Relaxed point defects in Cu2MgSiSe2S2 (C2)

Each is one defect in a periodic cell, named by the atoms that it adds and removes. Nearby atoms may have rearranged, and its site needn't be the most stable one. Unless it was free, the lattice is the bulk crystal's, which may come from another functional.

Mg in place of one S atom (Cu12Mg7S11Se12Si6, charge +1, atomic moments summing to 0.4 μB), relaxed in r2SCAN:
48
Lattice="3.4048 -8.2937 4.9269 3.4048 8.2937 4.9269 -5.0302 0 9.8736" pbc="T T T"
S 0.435 -1.24 1.946
Cu 1.104 -2.646 3.604
Cu 1.384 2.455 3.924
Se -0.662 1.314 4.225
Mg 3.326 5.6 4.942
Mg 3.416 0.026 5.03
Se 1.438 -1.439 5.648
Se 1.457 4.009 5.697
Cu -0.264 0.116 6.31
Mg 4.122 -4.493 6.675
S -2.017 -1.256 6.868
S 3.898 1.549 6.943
Si 2.134 -2.909 7.315
Si -3.699 -0.09 7.402
Si 2.141 8.24 7.398
Si 2.142 2.724 7.472
S 0.317 -3.951 7.938
S 0.454 1.495 7.963
Cu -1.43 -2.668 8.538
Cu -1.367 2.764 8.452
Cu 4.489 0.023 8.58
Se 2.785 -1.556 9.137
Se -3.123 1.24 9.175
Se 2.832 4.028 9.203
Mg 0.829 -5.375 9.839
Mg 0.92 5.602 9.849
Mg 0.949 0.039 9.904
Se -0.998 -1.5 10.605
Se 4.888 1.34 10.633
Se -0.934 3.918 10.553
Cu 3.104 -2.682 11.238
Cu -2.781 -0.001 11.242
Cu 3.085 2.852 11.304
S 1.341 -4.022 11.841
S 1.381 1.477 11.878
Si -0.368 -2.834 12.35
Si -0.322 2.661 12.376
S -2.128 -3.941 12.886
S 3.826 -1.237 12.85
S -1.981 1.382 12.865
Cu 2.008 0.001 13.491
Mg -2.085 -6.255 13.624
Se 0.228 4.061 14.089
Se 0.269 -1.562 14.162
Se 2.374 1.272 15.547
Cu 1.049 -2.649 16.116
Cu 0.618 2.898 16.127
S 1.325 -1.209 17.799

Mg in place of one S atom (Cu12Mg7S11Se12Si6, charge -1, atomic moments summing to 0.6 μB), loosely relaxed in r2SCAN:
48
Lattice="3.4048 -8.2937 4.9269 3.4048 8.2937 4.9269 -5.0302 0 9.8736" pbc="T T T"
S 0.465 -1.35 1.982
Si -1.197 -0.066 2.504
Cu 1.45 3.347 3.077
Cu 1.213 -2.726 3.693
Se -0.44 1.372 4.113
Mg 3.283 5.599 4.893
Mg 3.693 -5.155 5.443
Se 1.391 3.97 5.531
Se 1.527 -1.427 5.757
Si 1.376 -3.854 6.108
Cu -0.315 0.113 6.182
S 3.864 1.445 6.837
S -2.03 -1.197 6.964
Si 2.096 2.618 7.267
Mg 3.336 -2.775 7.461
Si -3.77 -0.017 7.463
S 0.396 1.457 7.882
S 0.259 -4.064 8.02
Cu -1.473 -2.723 8.545
Cu 4.564 0.009 8.542
Cu -1.369 2.744 8.539
Se 2.828 3.876 9.075
Se -3.14 1.259 9.262
Se 2.823 -1.388 9.416
Mg 1.01 -5.456 9.883
Mg 0.87 0.056 9.869
Mg 1.111 5.598 9.953
Se 5.085 1.256 10.587
Se -0.807 3.983 10.576
Se -1.007 -1.561 10.66
Cu -2.765 -0.036 11.299
Cu 3.16 2.629 11.306
Cu 3.219 -2.675 11.381
S 1.404 -4.026 11.883
S 1.352 1.38 11.917
Si -0.339 -2.886 12.407
Si -0.305 2.67 12.378
S -2.072 1.538 12.828
S -2.004 -4.09 12.992
S 3.926 -1.246 12.996
Cu 2.033 -0.064 13.575
Se 0.217 3.996 14.172
Se 0.302 -1.662 14.258
Mg -1.606 0.032 14.729
Se 2.452 1.299 15.544
Cu 0.621 -3.179 16.316
Cu 0.653 2.785 16.273
S 1.324 -1.278 17.708

Mg in place of one S atom (Cu12Mg7S11Se12Si6, charge -3, atomic moments summing to 0.4 μB), loosely relaxed in r2SCAN:
48
Lattice="3.4048 -8.2937 4.9269 3.4048 8.2937 4.9269 -5.0302 0 9.8736" pbc="T T T"
S 0.451 -1.453 1.871
Cu 1.382 3.58 2.868
Cu 1.36 -2.592 3.603
Se -0.444 1.217 4.071
Mg 3.097 5.532 4.836
Se 1.243 3.87 5.288
Mg 3.473 -5.132 5.447
Se 1.811 -1.183 5.477
Cu -0.191 -0.025 6.189
Si 1.261 -3.92 6.743
S 3.902 1.588 6.952
Mg 3.338 -2.461 7.103
S -1.984 -1.216 7.07
Si 2.1 2.949 7.405
Si 2.21 8.103 7.4
Si -3.778 -0.063 7.508
S 0.407 1.488 7.799
S -0.021 -4.496 8.391
Cu 4.494 -0.023 8.486
Cu -1.382 2.667 8.523
Cu -1.539 -2.799 8.639
Se 2.717 -1.428 9.306
Se -3.236 1.293 9.267
Mg 0.836 0.096 9.737
Se 3.245 4.177 9.818
Mg 1.222 5.644 10.028
Mg 1.198 -5.614 10.109
Se -0.738 4.013 10.486
Se -0.996 -1.548 10.644
Se 5.039 1.123 10.577
Cu 3.265 -2.712 11.233
Cu -2.799 -0.057 11.247
Cu 3.193 2.299 11.566
S 1.439 -3.991 11.941
S 1.219 1.283 11.884
Si -0.365 2.68 12.303
Si -0.321 -2.858 12.406
S -2.154 1.609 12.726
S -1.983 -4.07 12.961
S 3.935 -1.381 12.951
Cu 2.157 -0.063 13.553
Se 0.324 -1.551 14.183
Se 0.072 3.958 14.16
Mg -1.458 0.39 14.743
Se 2.515 1.253 15.568
Cu 0.545 -3.242 15.972
Cu 0.701 2.787 16.259
S 1.306 -1.296 17.676

Mg in place of one Se atom (Cu12Mg7S12Se11Si6, charge +2), relaxed in r2SCAN:
48
Lattice="3.4048 -8.2937 4.9269 3.4048 8.2937 4.9269 -5.0302 0 9.8736" pbc="T T T"
S 0.454 -1.287 1.953
Si -1.191 0.009 2.604
Cu 1.543 3.078 3.391
Cu 1.124 -2.815 3.462
Mg -0.314 1.52 4.692
Mg 3.361 5.608 4.934
Se 1.546 -1.56 5.53
Se 1.363 3.893 5.594
Cu -0.101 -0.326 6.681
S 3.821 -4.06 6.813
S -2.087 -1.3 6.799
S 3.91 1.47 6.883
Si 2.127 -2.833 7.379
Si 2.183 2.632 7.374
S 0.438 -4.077 7.817
S 0.389 1.484 7.842
Cu -1.339 -2.718 8.388
Cu -1.421 2.773 8.434
Cu 4.606 -0.005 8.483
Se 2.804 -1.531 9.117
Se 2.782 3.953 9.108
Se -3.098 1.197 9.151
Mg 0.852 5.536 9.768
Mg 0.875 0.022 9.86
Mg -0.316 -4.651 10.075
Se -1.014 3.939 10.537
Se -1.01 -1.594 10.578
Se 4.937 1.187 10.576
Cu 3.097 -2.696 11.219
Cu -2.789 -0.038 11.222
Cu 3.185 2.707 11.17
S 1.315 -4.017 11.794
S 1.384 1.456 11.79
Si -0.321 2.641 12.279
Si -0.372 8.224 12.32
Si -0.348 -2.808 12.434
S -2.066 -4.061 12.82
S 3.877 -1.276 12.809
S -2.049 1.429 12.817
Cu 2.064 -0.041 13.35
Se 0.292 3.99 14.064
Se 0.343 -1.54 14.165
Mg -1.653 -5.549 14.746
Mg -1.529 0.041 14.81
Se 2.486 1.184 15.417
Cu 0.706 2.717 16.135
Cu 0.659 -2.855 16.217
S 1.341 -1.299 17.742

Mg in place of one Se atom (Cu12Mg7S12Se11Si6, charge -2), loosely relaxed in r2SCAN:
48
Lattice="3.4048 -8.2937 4.9269 3.4048 8.2937 4.9269 -5.0302 0 9.8736" pbc="T T T"
S 0.441 -1.4 1.655
Si -1.126 0.001 2.346
Cu 1.094 -2.521 3.536
Cu 1.982 3.185 3.495
Mg 0.084 1.423 4.142
Mg 3.283 5.47 4.774
Mg 3.281 -5.535 4.88
Mg 3.368 0.036 4.961
Se 1.051 -0.742 5.175
Se 1.428 3.89 5.705
Cu -0.796 0.661 6.355
S 3.898 1.527 6.86
S 3.867 -4.445 6.98
S -2.034 -1.241 6.968
Si 1.95 -3.092 7.162
Si 2.194 2.652 7.508
S 0.551 1.446 8.114
S 0.414 -4.356 8.188
Cu 4.409 -0.13 8.319
Cu -1.366 2.651 8.422
Cu -1.297 -2.867 8.487
Se 2.808 -1.764 9.016
Se -3.195 1.223 9.148
Se 2.895 4.032 9.207
Mg 1.134 -0.112 9.917
Mg 1.023 5.68 9.858
Mg 1.075 -5.755 10.205
Se 4.804 1.119 10.355
Se -0.865 3.951 10.525
Se -0.929 -1.552 10.572
Cu 3.097 -2.68 11.23
Cu -2.769 -0.079 11.16
Cu 3.234 2.729 11.303
S 1.337 -3.986 11.937
S 1.464 1.375 11.862
Si -0.218 2.611 12.263
Si -0.421 8.162 12.326
Si -0.381 -2.82 12.403
S 3.924 -1.266 12.812
S -1.906 1.367 12.751
S -2.149 -3.942 12.888
Cu 2.05 -0.142 13.503
Se 0.264 3.949 14.061
Se 0.233 -1.627 14.259
Se 2.298 1.196 15.529
Cu 0.654 2.85 16.214
Cu 0.622 -3.132 16.313
S 1.262 -1.354 17.677

Mg in place of one Se atom (Cu12Mg7S12Se11Si6, charge +1, atomic moments summing to 0.4 μB), relaxed in r2SCAN:
48
Lattice="3.4048 -8.2937 4.9269 3.4048 8.2937 4.9269 -5.0302 0 9.8736" pbc="T T T"
S 0.466 -1.255 1.937
Cu 1.135 -2.757 3.474
Cu 1.445 3.009 3.53
Mg -0.601 1.486 4.558
Mg 3.355 -5.571 4.87
Mg 3.381 0.063 4.917
Se 1.501 -1.564 5.587
Se 1.508 4.003 5.65
Cu -0.101 -0.133 6.616
S 3.836 -4.129 6.836
S -2.023 -1.274 6.817
S 3.902 1.478 6.849
Si 2.149 -2.88 7.369
Si 2.204 2.67 7.397
Si 2.13 8.273 7.439
S 0.453 -4.119 7.82
S 0.479 1.511 7.979
Cu -1.297 -2.724 8.404
Cu 4.592 -0.045 8.393
Cu -1.37 2.776 8.466
Se 2.836 -1.588 9.104
Se -3.093 1.212 9.142
Se 2.821 3.994 9.13
Mg 0.889 5.577 9.773
Mg 0.965 0.001 9.885
Mg -0.272 -4.703 10.076
Se 4.878 1.152 10.466
Se -0.986 3.978 10.549
Se -0.984 -1.57 10.578
Cu 3.173 2.699 11.145
Cu 3.078 -2.783 11.193
Cu -2.771 -0.011 11.217
S 1.292 -4.039 11.828
S 1.386 1.457 11.819
Si -0.317 2.657 12.286
Si -0.338 8.205 12.322
Si -0.361 -2.805 12.432
S -2.082 -4.048 12.831
S 3.815 -1.332 12.759
S -2.057 1.475 12.807
Cu 2.039 -0.073 13.362
Se 0.338 3.987 14.07
Se 0.274 -1.525 14.177
Mg -1.584 5.619 14.824
Se 2.476 1.158 15.423
Cu 0.634 -2.863 16.205
Cu 0.716 2.72 16.151
S 1.374 -1.322 17.734

Mg in place of one Se atom (Cu12Mg7S12Se11Si6, charge -1, atomic moments summing to 0.5 μB), loosely relaxed in r2SCAN:
48
Lattice="3.4048 -8.2937 4.9269 3.4048 8.2937 4.9269 -5.0302 0 9.8736" pbc="T T T"
S 0.467 -1.42 1.688
Si -1.122 -0.039 2.342
Cu 1.681 3.197 3.439
Cu 1.125 -2.561 3.538
Mg 0.157 1.15 4.209
Mg 3.283 -5.56 4.828
Mg 3.388 0.012 4.93
Se 1.204 -1.093 5.445
Se 1.451 3.941 5.682
Cu -0.679 0.535 6.397
S 3.789 -4.22 6.831
S 3.884 1.514 6.828
S -2.038 -1.279 6.953
Si 1.969 -2.987 7.314
Si 2.193 2.662 7.474
S 0.463 -4.323 8.132
S 0.53 1.494 8.111
Cu 4.449 -0.079 8.328
Cu -1.282 -2.872 8.49
Cu -1.371 2.718 8.509
Se 2.81 -1.69 9.065
Se -3.178 1.212 9.144
Se 2.871 4.036 9.179
Mg 0.975 5.663 9.833
Mg 1.056 -0.059 9.924
Mg 1.201 -5.812 10.185
Se 4.808 1.125 10.383
Se -0.945 -1.556 10.568
Se -0.922 3.983 10.561
Cu 3.105 -2.708 11.248
Cu -2.774 -0.069 11.18
Cu 3.207 2.751 11.269
S 1.352 -4.023 11.906
S 1.404 1.426 11.857
Si -0.291 2.638 12.298
Si -0.408 8.149 12.324
Si -0.37 -2.855 12.365
S 3.906 -1.255 12.791
S -2.054 1.426 12.788
S -2.134 -3.974 12.858
Cu 2.069 -0.069 13.471
Se 0.285 3.944 14.07
Se 0.263 -1.581 14.16
Mg -1.688 5.466 14.656
Se 2.37 1.209 15.526
Cu 0.598 -2.987 16.228
Cu 0.669 2.812 16.196
S 1.267 -1.34 17.699

Mg in place of one Cu atom (Cu11Mg7S12Se12Si6, charge +1), loosely relaxed in r2SCAN:
48
Lattice="3.4048 -8.2937 4.9269 3.4048 8.2937 4.9269 -5.0302 0 9.8736" pbc="T T T"
S 0.362 -1.363 1.938
Cu 1.113 2.768 3.534
Cu 1.144 -2.759 3.578
Se -0.6 1.196 4.217
Mg 3.312 -5.43 4.896
Mg 3.319 5.516 4.854
Mg 3.452 0.029 5.031
Se 1.503 -1.534 5.636
Se 1.453 3.953 5.63
Cu -0.245 0.011 6.314
S 3.865 -4.054 6.858
S -2.054 -1.258 6.889
S 3.889 1.522 6.913
Si 2.153 -2.858 7.39
Si 2.147 2.686 7.405
Si 2.087 8.205 7.399
S 0.44 -4.049 7.904
S 0.444 1.475 7.916
Cu -1.363 -2.759 8.439
Cu 4.551 0.008 8.47
Cu -1.318 2.791 8.497
Se 2.839 -1.567 9.149
Se -3.169 1.299 9.105
Se 2.787 4 9.168
Mg 0.913 -5.481 9.857
Mg 1.006 0.079 9.856
Mg 0.878 5.579 9.872
Se -0.905 -1.558 10.529
Se 4.88 1.208 10.553
Se -1.026 3.98 10.582
Cu 3.149 -2.764 11.24
Mg -2.758 -0.006 11.213
Cu 3.159 2.777 11.232
S 1.361 -4.051 11.827
S 1.365 1.497 11.838
Si -0.324 2.71 12.342
Si -0.382 8.208 12.288
Si -0.341 -2.86 12.352
S -2.097 -4.006 12.804
S 3.801 -1.29 12.839
S -2.041 1.522 12.951
Cu 2.027 0.012 13.42
Se 0.294 -1.543 14.098
Se 0.292 4.026 14.098
Se 2.386 1.241 15.472
Cu 0.635 -2.762 16.177
Cu 0.65 2.783 16.155
S 1.316 -1.265 17.75

Mg in place of one Si atom (Cu12Mg7S12Se12Si5, charge -2), relaxed in r2SCAN:
48
Lattice="3.4048 -8.2937 4.9269 3.4048 8.2937 4.9269 -5.0302 0 9.8736" pbc="T T T"
S 0.406 -1.274 1.861
Cu 1.145 -2.701 3.477
Cu 1.202 2.738 3.544
Se -0.635 1.288 4.212
Mg 3.359 0.012 4.911
Mg 3.209 5.586 4.864
Se 1.448 -1.446 5.477
Se 1.414 3.942 5.66
Cu -0.256 0.034 6.258
S 4.089 -4.138 6.819
S -2.042 -1.236 6.941
S 3.86 1.46 6.866
Mg 2.145 -2.885 7.397
Si 2.145 2.646 7.397
Si 2.148 8.249 7.395
S 0.431 1.459 7.925
S 0.205 -4.143 7.976
Cu -1.492 -2.78 8.516
Cu 4.55 0.038 8.535
Cu -1.356 2.774 8.497
Se 2.878 3.943 9.131
Se -3.118 1.237 9.166
Se 2.839 -1.441 9.316
Mg 0.831 -5.442 9.834
Mg 0.926 0.013 9.881
Mg 1.081 5.587 9.926
Se -0.868 4.003 10.54
Se -1.029 -1.55 10.571
Se 4.934 1.289 10.577
Cu -2.777 -0.014 11.235
Cu 3.097 2.734 11.247
Cu 3.15 -2.703 11.311
S 1.346 -4.044 11.831
S 1.319 1.446 11.84
Si -0.37 -2.85 12.332
Si -0.368 2.67 12.332
Si -0.37 8.228 12.333
S -2.084 -4.046 12.833
S -2.054 1.445 12.824
S 3.891 -1.275 12.927
Cu 2.046 -0.014 13.427
Se 0.289 -1.546 14.09
Se 0.128 4.002 14.125
Mg -1.567 -5.437 14.833
Se 2.378 1.233 15.498
Cu 0.754 -2.775 16.144
Cu 0.621 2.77 16.168
S 1.302 -1.236 17.724

Mg in place of one Si atom (Cu12Mg7S12Se12Si5, charge -1, atomic moments summing to 0.9 μB), relaxed in r2SCAN:
48
Lattice="3.4048 -8.2937 4.9269 3.4048 8.2937 4.9269 -5.0302 0 9.8736" pbc="T T T"
S 0.411 -1.272 1.867
Cu 1.145 -2.711 3.479
Cu 1.2 2.723 3.526
Se -0.632 1.289 4.211
Mg 3.359 0.023 4.903
Mg 3.22 5.591 4.87
Se 1.441 -1.439 5.465
Se 1.422 3.938 5.651
Cu -0.261 0.035 6.253
S 4.082 -4.136 6.822
S -2.043 -1.239 6.945
S 3.858 1.451 6.87
Mg 2.142 -2.864 7.401
Si 2.147 2.653 7.396
Si 2.148 8.249 7.393
S 0.433 1.455 7.919
S 0.208 -4.144 7.977
Cu -1.489 -2.79 8.521
Cu 4.554 0.037 8.54
Cu -1.345 2.767 8.491
Se 2.873 3.94 9.137
Se -3.116 1.241 9.168
Se 2.845 -1.434 9.33
Mg 0.831 -5.439 9.845
Mg 0.928 0.028 9.887
Mg 1.074 5.592 9.919
Se -0.874 4.002 10.536
Se -1.022 -1.546 10.562
Se 4.929 1.291 10.578
Cu -2.773 -0.024 11.227
Cu 3.152 -2.716 11.31
Cu 3.096 2.725 11.263
S 1.348 -4.039 11.836
S 1.32 1.442 11.852
Si -0.37 -2.839 12.332
Si -0.366 2.673 12.33
Si -0.371 8.239 12.334
S -2.085 -4.041 12.827
S -2.054 1.444 12.812
S 3.889 -1.272 12.92
Cu 2.043 -0.026 13.436
Se 0.283 -1.546 14.1
Se 0.138 3.999 14.127
Mg -1.57 -5.43 14.825
Se 2.374 1.236 15.496
Cu 0.751 -2.789 16.142
Cu 0.607 2.764 16.173
S 1.303 -1.24 17.72

Si in place of one S atom (Cu12Mg6S11Se12Si7, charge -2), relaxed in r2SCAN:
48
Lattice="3.4048 -8.2937 4.9269 3.4048 8.2937 4.9269 -5.0302 0 9.8736" pbc="T T T"
S 0.391 -1.366 1.811
Cu 1.176 -2.665 3.524
Cu 1.157 2.565 3.517
Se -0.617 1.096 4.243
Mg 3.088 5.529 4.688
Mg 3.356 -5.379 5.019
Mg 3.437 -0.03 4.993
Se 1.485 -1.522 5.649
Se 1.41 3.836 5.627
Cu -0.223 -0.007 6.391
S -2.067 -1.234 6.933
S 3.867 1.497 6.897
Si 4.119 -4.074 7.012
Si 2.26 -2.938 7.392
Si -3.754 0.022 7.401
Si 2.139 8.143 7.372
Si 2.149 2.69 7.452
S 0.367 -3.966 7.957
S 0.418 1.502 7.973
Cu -1.477 -2.762 8.515
Cu 4.501 -0.008 8.503
Cu -1.38 2.817 8.515
Se 2.702 -1.454 9.198
Se -3.15 1.303 9.178
Se 2.885 3.991 9.193
Mg 0.993 -5.441 9.773
Mg 0.859 0.091 9.934
Mg 0.997 5.579 9.923
Se -1.044 -1.524 10.557
Se 4.873 1.19 10.585
Se -0.925 4.015 10.573
Cu 3.175 -2.764 11.164
Cu -2.839 -0.008 11.211
Cu 3.216 2.805 11.316
S 1.349 -4.044 11.796
S 1.383 1.534 11.853
Si -0.372 -2.848 12.3
Si -0.379 2.669 12.342
S -2.091 -4.022 12.8
S 3.852 -1.365 12.847
S -2.003 1.361 12.861
Cu 2.101 0.003 13.39
Se 0.338 -1.528 14.028
Se 0.139 4.029 14.104
Se 2.447 1.304 15.442
Cu 0.668 -2.684 16.125
Cu 0.636 2.776 16.134
S 1.322 -1.144 17.666

Si in place of one S atom (Cu12Mg6S11Se12Si7, charge -1, atomic moments summing to 0.5 μB), relaxed in r2SCAN:
48
Lattice="3.4048 -8.2937 4.9269 3.4048 8.2937 4.9269 -5.0302 0 9.8736" pbc="T T T"
S 0.403 -1.329 1.861
Cu 1.165 -2.71 3.512
Cu 1.18 2.56 3.481
Se -0.644 1.162 4.208
Mg 3.205 5.569 4.767
Mg 3.388 -5.54 5.024
Se 1.473 -1.515 5.614
Se 1.419 3.901 5.579
Cu -0.246 0.018 6.331
S -2.055 -1.242 6.918
S 3.866 1.505 6.867
Si 4.072 -4.035 6.975
Si 2.18 -2.868 7.383
Si -3.73 0.016 7.402
Si 2.14 2.683 7.389
Si 2.112 8.158 7.364
S 0.355 -3.974 7.918
S 0.426 1.497 7.928
Cu -1.456 -2.749 8.519
Cu 4.483 -0.002 8.465
Cu -1.34 2.824 8.51
Se 2.843 3.989 9.135
Se 2.699 -1.46 9.181
Se -3.079 1.275 9.179
Mg 0.925 -5.421 9.794
Mg 0.834 0.084 9.916
Mg 0.976 5.584 9.902
Se -1.036 -1.56 10.6
Se 4.838 1.18 10.559
Se -0.922 4.006 10.586
Cu 3.145 -2.744 11.175
Cu -2.816 -0.025 11.221
Cu 3.18 2.816 11.26
S 1.351 -4.045 11.81
S 1.383 1.513 11.846
Si -0.367 -2.87 12.358
Si -0.347 2.677 12.353
S 3.83 -1.343 12.847
S -1.991 1.376 12.845
S -2.073 -4.06 12.879
Cu 2.055 -0.006 13.414
Se 0.335 -1.566 14.112
Se 0.185 4.021 14.122
Mg -1.589 -0.02 14.849
Se 2.428 1.288 15.459
Cu 0.726 -2.714 16.238
Cu 0.652 2.792 16.172
S 1.348 -1.131 17.728

Si in place of one Se atom (Cu12Mg6S12Se11Si7, charge -2), loosely relaxed in r2SCAN:
48
Lattice="3.4048 -8.2937 4.9269 3.4048 8.2937 4.9269 -5.0302 0 9.8736" pbc="T T T"
S 0.492 -1.377 1.83
Si -1.122 -0.055 2.574
Cu 1.188 -2.709 3.534
Cu 1.058 2.802 3.537
Si -0.225 1.114 4.28
Mg 2.54 0.316 4.75
Mg 3.358 -5.492 4.942
Se 1.488 4.016 5.673
Se 1.278 -1.679 5.753
Cu -0.451 0.207 6.321
S 3.745 1.422 6.738
S 3.93 -4.017 6.829
S -2.061 -1.278 7.003
Si 2.147 -2.957 7.415
Si 2.139 2.678 7.414
S 0.443 1.493 8.012
S 0.495 -4.18 8.059
Cu 4.497 0.056 8.404
Cu -1.315 -2.852 8.526
Cu -1.366 2.807 8.543
Se 2.833 -1.585 9.141
Se -3.143 1.253 9.157
Se 2.873 3.951 9.166
Mg 0.98 0.017 9.906
Mg 1.082 5.703 9.852
Mg 1.241 -5.685 9.967
Se -0.97 -1.542 10.544
Se 4.94 1.153 10.53
Se -0.888 4.14 10.512
Cu -2.758 -0.034 11.208
Cu 3.136 -2.721 11.276
Cu 3.278 2.753 11.279
S 1.432 1.502 11.814
S 1.344 -4.002 11.876
Si -0.285 2.729 12.232
Si -0.387 8.224 12.328
Si -0.383 -2.819 12.359
S -2.061 1.64 12.611
S -2.087 -4.07 12.82
S 3.863 -1.259 12.84
Cu 1.982 -0.06 13.455
Se 0.01 -1.378 14.079
Se 0.275 3.965 14.08
Mg -1.656 5.543 14.705
Se 2.439 1.245 15.485
Cu 0.645 -2.664 16.028
Cu 0.597 2.693 16.164
S 1.286 -1.252 17.722

Si in place of one Se atom (Cu12Mg6S12Se11Si7, charge -1, atomic moments summing to 0.5 μB), relaxed in r2SCAN:
48
Lattice="3.4048 -8.2937 4.9269 3.4048 8.2937 4.9269 -5.0302 0 9.8736" pbc="T T T"
S 0.485 -1.328 1.879
Si -1.207 -0.078 2.513
Cu 1.161 -2.721 3.533
Cu 1.049 2.695 3.486
Si -0.406 1.184 4.224
Mg 3.164 0.11 4.833
Mg 3.372 -5.494 4.96
Se 1.501 3.985 5.615
Se 1.354 -1.54 5.67
Cu -0.439 0.181 6.248
S 3.816 1.47 6.823
S 3.887 -3.994 6.85
S -2.07 -1.287 6.951
Si 2.128 -2.868 7.398
Si 2.132 2.692 7.389
S 0.477 -4.116 7.984
S 0.44 1.492 7.963
Cu 4.518 0.034 8.441
Cu -1.329 -2.814 8.506
Cu -1.362 2.787 8.527
Se 2.804 -1.552 9.143
Se 2.827 3.984 9.149
Se -3.138 1.245 9.162
Mg 0.965 5.653 9.836
Mg 0.939 0.049 9.896
Mg 1.055 -5.596 9.994
Se 4.908 1.187 10.532
Se -0.954 4.063 10.547
Se -0.989 -1.541 10.555
Cu 3.15 -2.779 11.219
Cu -2.759 -0.014 11.216
Cu 3.227 2.782 11.237
S 1.403 1.513 11.817
S 1.343 -4.011 11.875
Si -0.385 -2.832 12.347
Si -0.315 2.713 12.292
Si -0.387 8.21 12.341
S -2.063 1.563 12.733
S 3.828 -1.304 12.795
S -2.089 -4.048 12.857
Cu 2.048 -0.011 13.42
Se 0.175 -1.454 14.086
Se 0.286 3.983 14.1
Mg -1.638 5.557 14.766
Se 2.392 1.225 15.501
Cu 0.652 -2.705 16.109
Cu 0.623 2.752 16.189
S 1.299 -1.269 17.761

Si in place of one Cu atom (Cu11Mg6S12Se12Si7, charge +3), loosely relaxed in r2SCAN:
48
Lattice="3.4048 -8.2937 4.9269 3.4048 8.2937 4.9269 -5.0302 0 9.8736" pbc="T T T"
S 0.605 -1.215 1.924
Cu 1.192 -2.73 3.54
Cu 1.123 2.726 3.529
Se -0.597 1.223 4.257
Mg 3.298 -5.383 4.986
Mg 3.372 -0.035 5.027
Se 1.498 3.986 5.579
Se 1.442 -1.566 5.65
Cu -0.263 0 6.335
S 3.847 -4.019 6.912
S -2.046 -1.295 6.924
S 3.855 1.482 6.873
Si 2.105 -2.854 7.424
Si 2.153 2.702 7.356
S 0.391 -4.053 7.94
S 0.406 1.542 7.859
Cu -1.46 -2.824 8.471
Cu 4.485 -0.006 8.465
Cu -1.319 2.865 8.523
Se 2.832 4.019 9.106
Se 2.762 -1.55 9.177
Se -3.105 1.236 9.229
Mg 0.981 0.151 9.764
Mg 0.893 -5.476 9.882
Mg 0.941 5.582 9.856
Se -1.05 -1.5 10.546
Se 4.88 1.237 10.522
Se -1.03 4.041 10.587
Si -2.713 -0.008 11.146
Cu 3.164 -2.771 11.227
Cu 3.149 2.821 11.205
S 1.338 -4.004 11.83
S 1.392 1.457 11.799
Si -0.282 2.687 12.239
Si 5.508 0.037 12.327
Si -0.395 8.109 12.3
Si -0.356 -2.868 12.453
S -2.086 -4.049 12.825
S 3.914 -1.297 12.796
S -2.143 1.396 12.751
Cu 2.128 -0.002 13.411
Se 0.314 -1.494 14.116
Se 0.262 3.866 14.106
Mg -1.614 5.489 14.73
Se 2.416 1.202 15.539
Cu 0.594 -2.722 16.204
Cu 0.659 2.707 16.21
S 1.287 -1.277 17.818

Si in place of one Cu atom (Cu11Mg6S12Se12Si7, charge +2, atomic moments summing to 0.6 μB), loosely relaxed in r2SCAN:
48
Lattice="3.4048 -8.2937 4.9269 3.4048 8.2937 4.9269 -5.0302 0 9.8736" pbc="T T T"
S 0.351 -1.469 1.879
Cu 1.159 2.725 3.504
Cu 1.138 -2.77 3.563
Se -0.561 1.162 4.184
Mg 3.29 5.442 4.761
Mg 3.356 -5.434 4.968
Mg 3.408 0.026 5.004
Se 1.486 -1.546 5.627
Se 1.425 3.935 5.602
Cu -0.243 0.01 6.306
S 3.867 -4.028 6.897
S -2.035 -1.276 6.885
S 3.868 1.513 6.88
Si 2.141 -2.836 7.403
Si 2.139 2.685 7.381
Si 2.096 8.197 7.369
S 0.435 -4.031 7.936
S 0.416 1.497 7.892
Cu -1.366 -2.737 8.477
Cu 4.504 0.018 8.463
Cu -1.311 2.851 8.507
Se 2.796 3.982 9.148
Se 2.782 -1.535 9.169
Se -3.087 1.229 9.182
Mg 0.965 0.138 9.841
Mg 0.917 5.582 9.847
Mg 0.956 -5.501 9.851
Se 4.907 1.213 10.538
Se -1.056 -1.48 10.571
Se -1.001 4.026 10.592
Cu 3.133 -2.771 11.232
Cu 3.2 2.805 11.24
Si -2.847 -0.015 11.256
S 1.313 -4.02 11.821
S 1.414 1.502 11.833
Si -0.246 2.746 12.316
Si -0.371 8.154 12.288
Si -0.382 -2.858 12.419
S -2.099 -4.045 12.849
S 3.82 -1.296 12.82
S -1.987 1.532 12.863
Cu 2.064 0.025 13.441
Se 0.294 -1.513 14.111
Se 0.316 4.014 14.117
Se 2.42 1.245 15.522
Cu 0.628 -2.748 16.186
Cu 0.648 2.766 16.175
S 1.293 -1.245 17.757

Si in place of one Mg atom (Cu12Mg5S12Se12Si7, charge +2), loosely relaxed in r2SCAN:
48
Lattice="3.4048 -8.2937 4.9269 3.4048 8.2937 4.9269 -5.0302 0 9.8736" pbc="T T T"
S 0.511 -1.288 1.924
Si -1.161 -0.068 2.466
Cu 1.123 -2.815 3.541
Cu 1.183 2.772 3.48
Se -0.573 1.25 4.212
Se 1.467 -1.534 5.577
Se 1.459 3.965 5.59
Cu -0.275 0.03 6.297
S 3.878 -4.18 6.688
S 3.812 1.498 6.881
S -2.083 -1.197 6.983
Si 2.094 -2.862 7.305
Si 2.082 2.674 7.385
S 0.42 -4.053 7.874
S 0.387 1.458 7.936
Cu -1.371 -2.759 8.491
Cu 4.517 0.034 8.464
Cu -1.349 2.807 8.554
Se 2.841 -1.623 9.087
Se 2.721 4.028 9.115
Se -3.22 1.37 9.264
Mg 0.892 -5.469 9.861
Mg 0.892 -0.04 9.859
Mg 0.891 5.701 9.856
Se 5.006 1.373 10.447
Se -1.058 -1.623 10.633
Se -0.937 4.025 10.597
Cu 3.16 -2.763 11.227
Cu 3.14 2.813 11.161
Cu -2.731 0.032 11.254
S 1.368 -4.053 11.846
S 1.4 1.462 11.781
Si -0.298 2.676 12.332
Si -0.31 -2.866 12.414
S 3.872 -1.194 12.729
S -2.022 1.495 12.836
S -2.09 -4.187 13.032
Cu 2.068 0.033 13.417
Se 0.32 -1.534 14.136
Se 0.327 3.967 14.126
Si -1.616 -5.501 14.797
Mg -1.62 0.063 14.796
Mg -1.623 5.52 14.794
Se 2.359 1.247 15.507
Cu 0.665 -2.816 16.175
Cu 0.608 2.771 16.236
Si 2.949 -0.072 17.252
S 1.274 -1.288 17.792
